Relaxed structures from a DFT study of interstitial F in a stack of orthorhombic Hf0.5Zr0.5O2 between TiN(111) electrodes with 5.6 more O per nm²

They can include metastable forms and reference structures, such as a clean host or a free molecule. Learned potentials proposed many of the starting structures, and made any amorphous part.

A periodic cell (FHf36N60O162Ti80Zr36), relaxed in r2SCAN:
375
Lattice="15.1531 0 0 0 10.5307 0 -0.4786 1.3889 25.1728" pbc="T T T"
Ti 1.724 2.508 0.025
Ti 7.705 2.529 0.009
Ti 4.674 2.578 0.014
Ti 9.195 5.1 0.03
Ti 12.301 5.253 0.013
Ti 1.702 7.789 0.041
Ti 7.738 7.804 0.002
Ti 10.74 7.825 0.022
Ti 4.655 7.853 0.007
Ti 3.179 10.372 0.044
Ti 9.198 10.356 0.035
Ti 3.214 5.129 0.067
N 13.781 0.848 1.047
N 12.258 3.464 0.997
N 1.675 0.779 1.125
N 4.692 0.795 1.116
N 7.704 0.786 1.121
N 10.722 0.781 1.094
N 0.189 3.447 1.073
N 6.198 3.442 1.108
N 1.656 6.038 1.111
N 10.752 6.026 1.07
N 4.697 6.08 1.138
N 7.707 6.053 1.117
N 13.789 6.098 1.112
N 0.14 8.711 1.071
N 6.207 8.706 1.101
N 12.28 8.73 1.08
N 3.191 3.409 1.164
N 9.197 3.386 1.157
N 3.179 8.672 1.169
N 9.225 8.652 1.15
Ti 12.282 1.702 2.248
Ti 13.797 4.319 2.242
Ti 0.128 1.681 2.271
Ti 3.171 1.673 2.301
Ti 6.208 1.683 2.303
Ti 9.225 1.662 2.294
Ti 1.666 4.302 2.293
Ti 4.702 4.295 2.328
Ti 7.696 4.292 2.31
Ti 10.737 4.286 2.271
Ti 3.198 6.95 2.315
Ti 9.232 6.939 2.297
Ti 0.125 6.954 2.287
Ti 6.203 6.953 2.3
Ti 12.279 6.96 2.287
Ti 1.668 9.572 2.293
Ti 4.69 9.557 2.317
Ti 7.714 9.562 2.316
Ti 10.743 9.565 2.278
Ti 13.787 9.605 2.26
N 1.653 2.556 3.536
N 10.754 2.553 3.523
N 13.783 2.571 3.507
N 0.139 5.195 3.518
N 9.231 5.177 3.539
N 12.271 5.198 3.507
N 1.651 7.821 3.538
N 10.759 7.816 3.533
N 13.783 7.836 3.521
N 9.226 10.44 3.546
N 0.14 10.465 3.52
N 12.275 10.475 3.501
N 4.694 2.54 3.563
N 7.718 2.533 3.565
N 3.174 5.19 3.551
N 6.2 5.178 3.558
N 4.697 7.813 3.568
N 7.72 7.802 3.567
N 6.205 10.438 3.558
N 3.177 10.454 3.55
Ti 1.64 0.812 4.777
Ti 4.696 0.792 4.801
Ti 7.704 0.753 4.834
Ti 10.755 0.807 4.759
Ti 13.794 0.804 4.76
Ti 0.136 3.446 4.772
Ti 3.172 3.437 4.798
Ti 6.214 3.409 4.809
Ti 9.242 3.44 4.77
Ti 12.278 3.459 4.752
Ti 7.706 6.02 4.819
Ti 1.637 6.073 4.778
Ti 4.69 6.052 4.802
Ti 10.748 6.065 4.774
Ti 13.796 6.061 4.771
Ti 0.136 8.709 4.775
Ti 3.175 8.705 4.8
Ti 6.219 8.675 4.818
Ti 9.236 8.696 4.783
Ti 12.274 8.726 4.759
N 12.273 1.708 5.944
N 1.644 4.328 5.945
N 10.755 4.34 5.912
N 1.65 9.599 5.949
N 4.655 9.556 5.948
N 10.782 9.595 5.881
N 9.237 1.644 5.997
N 0.147 1.682 5.978
N 3.177 1.702 5.96
N 4.671 4.3 5.971
N 7.727 4.304 5.983
N 13.774 4.333 5.96
N 0.147 6.944 5.97
N 6.197 6.888 6.036
N 9.246 6.917 5.988
N 3.176 6.97 5.969
N 12.272 6.975 5.953
N 7.735 9.553 6.049
N 13.778 9.603 5.959
N 6.213 1.612 6.061
Ti 1.696 2.59 7.048
Ti 7.743 2.606 7.043
Ti 10.763 2.63 7.032
Ti 13.782 2.596 7.044
Ti 3.134 5.215 7.04
Ti 12.216 5.204 7.022
Ti 1.68 7.854 7.048
Ti 10.768 7.908 7.041
Ti 13.793 7.858 7.046
Ti 9.368 10.385 7.047
Ti 3.151 10.486 7.047
Ti 12.219 10.472 7.021
Ti 4.681 2.583 7.077
Ti 6.181 5.09 7.099
Ti 0.15 5.191 7.064
Ti 9.274 5.154 7.079
Ti 7.728 7.775 7.089
Ti 4.68 7.859 7.095
Ti 6.111 10.301 7.087
Ti 0.156 10.452 7.064
O 1.632 0.86 8.347
O 10.751 0.883 8.274
O 3.178 3.49 8.3
O 12.293 3.507 8.314
O 10.752 6.154 8.269
O 3.165 8.766 8.291
O 12.302 8.776 8.31
O 1.633 6.111 8.353
O 4.589 0.631 8.534
F 7.631 0.616 8.48
O 13.978 0.817 8.542
O 6.334 3.211 8.53
O 9.34 3.252 8.512
O -0.041 3.445 8.537
O 4.536 5.903 8.532
O 7.493 5.907 8.528
O 13.976 6.082 8.54
O 6.374 8.54 8.545
O 9.35 8.54 8.543
O -0.034 8.713 8.535
Hf 0.446 1.778 9.786
Hf 7.999 4.202 9.843
Hf 13.446 4.412 9.77
Hf 0.44 7.045 9.782
Hf 13.44 9.685 9.771
Hf 5.842 6.804 9.875
Hf 8.009 9.384 9.927
Hf 5.708 1.641 9.963
Hf 10.563 1.911 10.019
Hf 3.252 4.623 10.008
Hf 10.57 7.172 10.016
Hf 3.27 9.854 10.02
O 12.064 5.776 10.61
O 12.063 11.046 10.626
O 1.814 3.198 10.658
O 9.202 5.789 10.688
O 1.816 8.46 10.654
O 9.189 11.024 10.667
O 4.553 3.17 10.817
O 12.001 3.236 10.833
O 4.576 8.407 10.765
O 11.991 8.509 10.831
O 6.578 10.473 10.782
O 1.875 0.644 10.885
O 7.214 2.543 10.897
O 6.624 5.178 10.91
O 1.873 5.92 10.885
O 7.164 7.834 10.996
O 14.484 8.455 11.143
O 14.486 3.189 11.151
O 9.423 3.376 11.204
O 14.543 5.826 11.164
O 14.543 11.092 11.167
O 4.377 0.691 11.304
O 4.405 5.944 11.255
O 9.41 8.612 11.258
Zr 3.02 2.135 12.121
Zr 10.859 4.676 12.087
Zr 3.056 7.395 12.094
Zr 10.855 9.946 12.102
Zr 13.036 1.924 12.158
Zr 0.877 4.568 12.188
Zr 13.034 7.189 12.154
Zr 0.877 9.827 12.181
O 10.612 1.517 12.26
O 10.649 6.782 12.273
Zr 8.433 1.742 12.394
Zr 8.444 6.965 12.438
Zr 5.46 9.589 12.401
Zr 5.423 4.367 12.456
O 6.871 3.122 13.41
O 11.869 3.249 13.423
O 12.399 5.66 13.397
O 7.036 5.758 13.431
O 2.109 5.862 13.447
O 11.885 8.525 13.421
O 12.376 10.947 13.424
O 7.065 11.012 13.369
O 1.624 3.075 13.464
O 1.648 8.348 13.452
O 6.876 8.389 13.462
O 2.112 11.121 13.453
O 4.311 2.676 13.704
O 9.63 5.169 13.749
O 4.323 7.932 13.684
O 9.673 10.422 13.8
O 14.198 2.433 13.874
O -0.2 5.07 13.942
O 14.201 7.705 13.869
O -0.208 10.337 13.929
O 9.154 2.531 14.147
O 4.682 5.257 14.127
O 4.708 10.499 14.082
O 9.172 7.796 14.15
Hf 10.904 1.584 14.594
Hf 10.928 6.851 14.577
Hf 0.709 1.56 14.724
Hf 5.833 1.617 14.7
Hf 3.003 4.243 14.679
Hf 8.076 4.242 14.733
Hf 13.26 4.197 14.686
Hf 0.718 6.84 14.713
Hf 5.827 6.905 14.745
Hf 3.021 9.511 14.669
Hf 8.1 9.505 14.736
Hf 13.256 9.476 14.695
O 11.841 2.947 15.899
O 12.182 5.591 15.864
O 11.847 8.215 15.896
O 7.124 10.902 15.945
O 12.18 10.854 15.916
O 1.741 2.947 15.976
O 6.76 2.996 15.981
O 2.083 5.592 15.981
O 7.119 5.629 15.976
O 1.751 8.219 15.973
O 6.787 8.261 16.018
O 2.083 10.85 15.989
O 9.828 6.339 16.343
O 9.828 1.079 16.39
O 4.098 3.715 16.42
O -0.3 6.302 16.449
O 4.123 8.971 16.393
O -0.309 1.031 16.461
O 4.775 1.124 16.477
O 9.118 3.747 16.482
O 14.224 3.673 16.464
O 4.778 6.397 16.51
O 14.244 8.948 16.451
O 9.13 9.016 16.502
Zr 13.18 1.923 17.216
Zr 8.19 1.953 17.231
Zr 10.819 4.584 17.165
Zr 13.199 7.207 17.194
Zr 10.809 9.85 17.216
Zr 3.118 1.953 17.287
Zr 0.72 4.565 17.274
Zr 5.733 4.591 17.276
Zr 3.114 7.223 17.284
Zr 8.218 7.199 17.254
Zr 0.72 9.84 17.301
Zr 5.752 9.854 17.256
O 12.183 5.85 18.417
O 11.818 3.215 18.461
O 7.124 5.904 18.532
O 11.843 8.483 18.464
O 12.177 11.124 18.524
O 7.133 11.157 18.51
O 1.752 3.266 18.583
O 6.802 3.273 18.568
O 2.072 5.891 18.567
O 1.77 8.534 18.587
O 6.785 8.537 18.591
O 2.061 11.172 18.585
O 14.244 2.531 18.932
O 9.771 5.198 18.87
O 14.243 7.838 18.933
O 9.185 2.544 18.972
O 4.149 2.594 19.016
O -0.326 5.196 18.975
O 4.706 5.209 18.997
O 9.201 7.823 18.969
O 4.154 7.859 19.013
O -0.316 10.448 19.031
O 9.788 10.445 18.962
O 4.707 10.482 18.97
Hf 13.149 4.265 19.699
Hf 10.888 6.901 19.722
Hf 0.689 1.674 19.824
Hf 5.814 1.668 19.765
Hf 10.832 1.657 19.768
Hf 3.083 4.297 19.847
Hf 8.197 4.302 19.789
Hf 0.687 6.928 19.779
Hf 5.811 6.937 19.784
Hf 8.17 9.538 19.803
Hf 13.156 9.522 19.763
Hf 3.125 9.558 19.845
O 12.161 5.595 20.927
O 11.834 2.971 21.033
O 11.809 8.248 21.025
O 7.093 5.575 21.077
O 7.097 10.853 21.065
O 12.187 10.922 21.13
O 1.694 2.977 21.173
O 6.756 2.979 21.173
O 2.061 5.624 21.161
O 6.795 8.213 21.209
O 1.676 8.252 21.183
O 2.109 10.873 21.171
O 14.206 3.631 21.337
O 9.697 6.24 21.277
O 9.22 3.613 21.428
O -0.357 6.34 21.41
O 4.714 6.287 21.411
O 14.154 8.961 21.423
O 9.718 11.513 21.392
O 4.735 11.551 21.407
O 4.115 3.641 21.543
O 4.126 8.879 21.545
O 9.208 8.877 21.47
O -0.321 11.544 21.52
Zr 8.186 1.925 22.236
Zr 10.81 9.808 22.226
Zr 3.144 1.921 22.268
Zr 13.264 2.059 22.342
Zr 10.832 4.672 22.288
Zr 3.12 7.11 22.314
Zr 8.218 7.082 22.289
Zr 0.592 9.798 22.266
Zr 0.456 4.689 22.362
Zr 5.682 4.683 22.391
Zr 5.684 9.922 22.392
Zr 13.257 7.245 22.519
O 11.695 6.248 23.31
O 14.053 5.464 23.605
O 11.829 3.187 23.728
O 7.004 5.828 23.748
O 11.838 8.765 23.721
O -0.3 3.008 23.818
O 9.531 5.312 23.771
O -0.266 8.393 23.814
O 4.215 10.96 23.85
O 7.17 11.011 23.765
O 5.717 3.189 23.898
O 1.446 5.702 23.901
O 4.211 5.707 23.852
O 5.711 8.474 23.922
O 1.22 10.907 23.922
O 13.313 11.146 23.876
O 8.653 2.85 23.986
O 2.726 2.971 23.978
O 8.715 8.19 23.974
O 2.71 8.274 23.968
O 10.22 10.895 23.952
Ti 13.383 4.003 25.078
Ti -0.359 6.612 25.1
Ti 13.299 9.228 25.104
Ti -0.299 11.879 25.142
Ti 11.77 11.876 25.144
Ti 10.178 3.915 25.159
Ti 5.681 6.594 25.167
Ti 5.715 11.854 25.155

A periodic cell (FHf36N60O162Ti80Zr36), relaxed in r2SCAN:
375
Lattice="15.1531 0 0 0 10.5307 0 -0.4786 1.3889 25.1728" pbc="T T T"
Ti 1.719 2.539 0.023
Ti 4.655 2.606 0.016
Ti 7.687 2.57 0.011
Ti 9.173 5.146 0.032
Ti 1.693 7.816 0.039
Ti 7.726 7.844 0.005
Ti 4.637 7.886 0.008
Ti 10.711 7.867 0.022
Ti 3.159 10.412 0.047
Ti 9.186 10.399 0.04
Ti 3.194 5.172 0.069
N 13.764 0.887 1.043
N 12.241 3.507 0.982
N 1.654 0.817 1.127
N 4.674 0.832 1.12
N 7.688 0.827 1.123
N 10.71 0.833 1.09
N 0.175 3.48 1.069
N 6.181 3.478 1.113
N 1.638 6.075 1.115
N 4.678 6.117 1.139
N 7.688 6.093 1.12
N 10.737 6.077 1.07
N 13.773 6.141 1.098
N 0.131 8.749 1.075
N 6.189 8.743 1.104
N 12.258 8.773 1.077
N 3.179 3.447 1.168
N 9.178 3.431 1.154
N 3.164 8.708 1.171
N 9.206 8.699 1.156
Ti 12.265 1.745 2.244
Ti 13.778 4.371 2.229
Ti 0.108 1.716 2.266
Ti 3.152 1.708 2.305
Ti 6.188 1.721 2.304
Ti 9.216 1.71 2.294
Ti 1.65 4.342 2.289
Ti 4.688 4.339 2.33
Ti 7.683 4.337 2.314
Ti 10.72 4.337 2.256
Ti 0.108 6.989 2.281
Ti 3.179 6.986 2.322
Ti 6.183 6.988 2.298
Ti 9.215 6.988 2.297
Ti 12.267 7.005 2.29
Ti 1.653 9.611 2.295
Ti 4.676 9.602 2.317
Ti 7.695 9.607 2.319
Ti 10.726 9.618 2.28
Ti 13.767 9.657 2.258
N 1.636 2.596 3.528
N 10.741 2.607 3.516
N 13.765 2.616 3.494
N 0.123 5.235 3.518
N 9.217 5.227 3.531
N 12.258 5.247 3.497
N 1.63 7.862 3.531
N 10.745 7.882 3.525
N 13.766 7.886 3.514
N 0.121 10.506 3.524
N 9.208 10.497 3.549
N 12.251 10.528 3.505
N 4.677 2.583 3.56
N 7.704 2.583 3.563
N 3.158 5.224 3.554
N 6.183 5.215 3.56
N 4.679 7.855 3.565
N 7.7 7.854 3.561
N 3.16 10.49 3.555
N 6.186 10.48 3.562
Ti 12.265 3.505 4.738
Ti 4.669 0.847 4.789
Ti 7.686 0.826 4.822
Ti 1.629 0.862 4.779
Ti 10.723 0.871 4.788
Ti 13.765 0.855 4.761
Ti 6.194 3.423 4.824
Ti 0.115 3.478 4.753
Ti 3.157 3.471 4.8
Ti 9.239 3.492 4.772
Ti 1.632 6.125 4.779
Ti 4.673 6.107 4.792
Ti 7.684 6.089 4.796
Ti 10.734 6.14 4.755
Ti 13.779 6.117 4.768
Ti 0.114 8.742 4.764
Ti 3.152 8.736 4.803
Ti 6.198 8.697 4.823
Ti 9.226 8.753 4.791
Ti 12.261 8.781 4.758
N 3.153 1.744 5.942
N 12.254 1.77 5.942
N 1.629 4.368 5.948
N 10.749 4.417 5.907
N 13.764 4.368 5.949
N 3.149 7.007 5.945
N 9.24 7.015 5.945
N 12.263 7.037 5.933
N 10.736 9.677 5.931
N 0.127 1.729 5.959
N 6.2 1.69 6.034
N 9.227 1.718 6
N 4.666 4.314 5.999
N 7.713 4.338 5.996
N 6.179 6.941 6.002
N 0.133 6.997 5.962
N 1.635 9.64 5.958
N 4.658 9.574 5.995
N 7.693 9.574 6.031
N 13.755 9.644 5.96
Ti 1.672 2.614 7.04
Ti 13.773 2.628 7.038
Ti 10.758 2.713 7.04
Ti 0.133 5.249 7.048
Ti 3.133 5.279 7.043
Ti 9.266 5.285 7.043
Ti 12.22 5.278 7.009
Ti 1.67 7.882 7.047
Ti 13.777 7.896 7.045
Ti 10.77 7.955 7.033
Ti 0.127 10.512 7.048
Ti 12.201 10.557 7.037
Ti 4.643 2.546 7.11
Ti 7.753 2.635 7.064
Ti 6.172 5.199 7.078
Ti 4.646 7.806 7.101
Ti 7.713 7.77 7.095
Ti 6.131 10.471 7.061
Ti 9.234 10.472 7.088
Ti 3.142 10.556 7.056
O 10.774 6.24 8.239
O 1.601 0.899 8.308
O 10.735 0.953 8.28
O 3.141 3.532 8.259
O 12.321 3.585 8.271
O 9.413 3.762 8.309
O 1.615 6.155 8.32
O 3.159 8.797 8.274
O 12.301 8.838 8.287
O 13.952 0.814 8.534
O -0.04 3.436 8.522
O 4.536 5.919 8.511
O 7.501 5.887 8.514
O 13.974 6.079 8.543
O 9.325 8.58 8.488
O -0.041 8.707 8.544
O 4.542 0.676 8.563
O 6.383 3.194 8.566
O 6.32 8.395 8.559
O 7.366 10.843 8.552
F 8.511 2.044 9.436
Hf 0.46 1.761 9.789
Hf 13.449 4.386 9.779
Hf 0.466 7.022 9.804
Hf 13.467 9.644 9.784
Hf 5.959 1.493 9.907
Hf 8.052 4.091 9.872
Hf 5.87 6.754 9.882
Hf 7.981 9.349 9.905
Hf 3.293 4.541 10.029
Hf 3.342 9.809 10.04
Hf 10.535 1.816 10.11
Hf 10.596 7.12 10.051
O 1.82 3.144 10.643
O 12.077 5.722 10.619
O 12.071 10.983 10.645
O 4.55 3.074 10.729
O 9.271 5.669 10.723
O 1.865 8.406 10.654
O 11.988 3.172 10.815
O 4.622 8.365 10.806
O 12.043 8.437 10.821
O 1.924 11.122 10.847
O 6.703 5.175 10.894
O 1.899 5.861 10.868
O 9.328 10.887 10.921
O 7.182 7.789 10.999
O 14.486 3.151 11.133
O 6.794 10.495 11.06
O 14.582 11.037 11.132
O 6.982 2.679 11.221
O 14.57 5.786 11.158
O 14.52 8.41 11.159
O 9.455 8.501 11.185
O 9.442 3.231 11.338
O 4.444 5.862 11.253
O 4.489 11.138 11.263
Zr 13.032 1.847 12.132
Zr 3.088 2.064 12.074
Zr 10.861 4.615 12.103
Zr 3.103 7.323 12.096
Zr 10.861 9.911 12.108
Zr 0.905 4.502 12.179
Zr 13.068 7.132 12.168
Zr 0.923 9.775 12.167
O 10.676 6.725 12.3
Zr 5.561 4.196 12.356
Zr 8.466 6.937 12.428
Zr 8.376 1.618 12.47
Zr 5.472 9.566 12.482
O 1.667 3.01 13.433
O 11.833 3.126 13.4
O 12.435 5.558 13.367
O 7.136 5.685 13.438
O 2.153 5.79 13.43
O 1.662 8.276 13.436
O 11.927 8.456 13.433
O 12.317 10.908 13.423
O 2.121 11.054 13.441
O 6.903 8.324 13.472
O 7.027 10.962 13.547
O 6.855 3.07 13.624
O 4.322 2.57 13.684
O 4.342 7.868 13.711
O 9.636 10.453 13.733
O 9.708 5.108 13.808
O 14.21 2.379 13.873
O -0.167 5.004 13.944
O 14.223 7.636 13.889
O -0.216 10.294 13.892
O 4.762 5.152 14.047
O 9.208 2.481 14.109
O 9.218 7.792 14.131
O 4.694 10.452 14.145
Hf 10.92 1.528 14.618
Hf 3.076 4.184 14.627
Hf 10.951 6.798 14.568
Hf 0.735 1.515 14.701
Hf 13.274 4.114 14.662
Hf 0.753 6.769 14.701
Hf 5.866 6.797 14.718
Hf 3.024 9.442 14.673
Hf 13.272 9.429 14.692
Hf 5.814 1.589 14.816
Hf 8.135 4.184 14.78
Hf 8.101 9.46 14.769
O 12.224 5.55 15.848
O 11.879 2.902 15.9
O 11.866 8.171 15.908
O 12.215 10.804 15.928
O 1.77 2.904 15.954
O 2.129 5.53 15.961
O 7.143 5.554 16
O 1.769 8.16 15.968
O 6.809 8.184 16.021
O 2.099 10.801 15.983
O 7.134 10.824 16.043
O 6.817 2.918 16.106
O 9.846 6.289 16.338
O 9.844 1.013 16.39
O 4.163 3.63 16.374
O 4.131 8.918 16.421
O 14.268 8.908 16.445
O -0.278 0.99 16.455
O 14.249 3.633 16.455
O 9.182 3.666 16.505
O -0.254 6.264 16.455
O 4.793 6.315 16.48
O 9.162 8.963 16.503
O 4.782 1.054 16.566
Zr 13.218 1.881 17.216
Zr 0.753 4.524 17.246
Zr 10.862 4.549 17.155
Zr 13.235 7.166 17.182
Zr 10.838 9.799 17.221
Zr 3.114 1.919 17.286
Zr 8.229 1.882 17.294
Zr 5.764 4.527 17.3
Zr 3.15 7.167 17.267
Zr 8.245 7.151 17.262
Zr 0.744 9.793 17.296
Zr 5.755 9.785 17.303
O 12.217 5.815 18.412
O 11.848 3.178 18.46
O 11.876 8.445 18.471
O 12.208 11.083 18.528
O 1.772 3.22 18.571
O 6.832 3.245 18.639
O 2.105 5.841 18.56
O 7.15 5.87 18.55
O 1.792 8.481 18.581
O 6.822 8.494 18.615
O 2.092 11.122 18.588
O 7.153 11.118 18.575
O 14.268 2.495 18.942
O 9.803 5.172 18.858
O 14.271 7.807 18.932
O 9.22 2.52 19.014
O 4.17 2.565 19.016
O -0.293 5.159 18.967
O 4.728 5.176 19.007
O 4.188 7.823 19.004
O 9.237 7.802 18.968
O -0.286 10.414 19.031
O 4.744 10.434 19.04
O 9.806 10.423 18.954
Hf 13.181 4.239 19.688
Hf 10.92 6.874 19.711
Hf 0.719 1.638 19.822
Hf 5.829 1.647 19.795
Hf 10.872 1.623 19.772
Hf 3.097 4.263 19.843
Hf 8.243 4.287 19.808
Hf 0.719 6.89 19.762
Hf 5.837 6.906 19.8
Hf 3.135 9.511 19.846
Hf 8.198 9.512 19.819
Hf 13.186 9.492 19.759
O 12.192 5.575 20.925
O 11.858 2.953 21.034
O 11.836 8.224 21.035
O 7.121 5.551 21.097
O 7.133 10.825 21.101
O 12.212 10.898 21.134
O 1.713 2.954 21.165
O 6.773 2.955 21.229
O 2.082 5.601 21.161
O 9.716 6.206 21.247
O 1.692 8.228 21.177
O 6.817 8.187 21.235
O 2.137 10.851 21.177
O 14.226 3.624 21.339
O -0.336 6.325 21.402
O 4.732 6.266 21.425
O 14.179 8.948 21.427
O 4.767 11.544 21.448
O 9.743 11.481 21.386
O 4.13 3.622 21.547
O 9.249 3.591 21.454
O 9.248 8.841 21.477
O -0.301 11.528 21.524
O 4.142 8.853 21.555
Zr 10.829 9.795 22.232
Zr 3.159 1.904 22.284
Zr 8.219 1.901 22.253
Zr 13.285 2.051 22.333
Zr 10.854 4.667 22.282
Zr 8.261 7.041 22.31
Zr 3.13 7.085 22.33
Zr 0.62 9.779 22.27
Zr 0.476 4.679 22.363
Zr 5.7 4.659 22.385
Zr 5.705 9.892 22.379
Zr 13.281 7.226 22.495
O 11.721 6.236 23.305
O 14.075 5.476 23.604
O 11.823 3.204 23.727
O 9.513 5.384 23.74
O -0.308 3.019 23.816
O 6.987 5.833 23.769
O -0.277 8.409 23.821
O 11.815 8.743 23.759
O 7.16 11.033 23.788
O 5.693 3.21 23.923
O 1.454 5.736 23.891
O 4.197 5.734 23.868
O 5.695 8.497 23.942
O 1.209 10.929 23.925
O 10.205 10.926 23.943
O 4.19 10.99 23.87
O 13.295 11.157 23.884
O 8.635 2.895 23.991
O 2.708 3.002 23.97
O 8.69 8.23 23.976
O 2.691 8.307 23.958
Ti 11.754 1.39 25.138
Ti 10.149 3.963 25.148
Ti 13.37 4.034 25.07
Ti -0.365 6.645 25.099
Ti 13.29 9.279 25.108
Ti -0.314 11.911 25.142
Ti 5.665 6.628 25.168
Ti 11.804 6.703 25.168
Ti 5.695 11.891 25.156
